Crystal record: Ba4PbAt4 (C2/m)

The starting structure is a guess, made by putting other elements into another crystal's structure, with its cell estimated from like compounds, by learned potentials and a fit to DFT's volumes.

Method
HSE06: hybrid DFT (VASP), gave the structure
r2SCAN: meta-GGA DFT (VASP), relaxed for itself
PET-MAD-S 1.6: machine-learned potential, relaxed for itself

Computing times, on virtual CPUs of a shared Intel Xeon server
Method | k-points | One run
HSE06 (VASP) | 3×3×3 | 9.9 min on 16 CPUs
r2SCAN (VASP) | 5×5×5 | 3.6 min on 12 CPUs
TM (VASP) | 5×5×5 | 46 min on 4 CPUs
N12-SX (VASP) | 3×3×3 | 7.6 min on 16 CPUs
PET-MAD-S 1.6 | n/a | under 1 s on 1 CPU
One run is the wall time to compute the 9-atom cell from scratch, at fixed geometry with those k-points, plus any analysis of its bands, orbitals and charges, which differs between methods. Semilocal runs correct the energies, forces and stresses of HSE06 (VASP) and N12-SX (VASP) for a coarse k-mesh, and a single run's time leaves them out.

Spin-orbit coupling is left out of the properties listed below, though the crystal holds Pb. Spin-orbit coupling splits the 6p bands of At by 2 eV or more, so the gaps, masses and densities of states of a method without it are rough. The HSE06 k-mesh is coarse, which can put its gap about 0.1 eV off.

Properties
Property | HSE06 | r2SCAN | PET-MAD-S 1.6
Band gap (eV) | 0.77 | 0.50 | n/a
Formation energy (eV/atom) | −1.698 | −1.684 | −1.587
Volume per atom (Å³) | 54.03 | 53.19 | 52.68
Bulk modulus (GPa) | n/a | n/a | 10
Harmonic-mean electron mass (m_e) | n/a | 0.439 | n/a
Highest TO phonon at Γ (cm⁻¹) | n/a | n/a | 97

In HSE06 the valence edge is mainly Pb p and Ba d; the conduction edge is mainly At s and Ba s. PBEsol in the program VASP disagrees on the band gap, giving 0.15 eV.

Stability
At 0 K, PBEsol in the program VASP finds no imaginary vibration at the zone centre.

Structure
data_Ba4PbAt4
_symmetry_space_group_name_H-M 'C2/m'
_symmetry_Int_Tables_number 12
_cell_length_a 17.334
_cell_length_b 5.18
_cell_length_c 12.432
_cell_angle_alpha 90
_cell_angle_beta 119.38
_cell_angle_gamma 90
loop_
_atom_site_label
_atom_site_fract_x
_atom_site_fract_y
_atom_site_fract_z
Ba1 0.1867 0 0.2785
Ba2 0.4176 0 0.0986
Pb1 0 0 0
At1 0.7987 0 0.1944
At2 0.3851 0 0.5888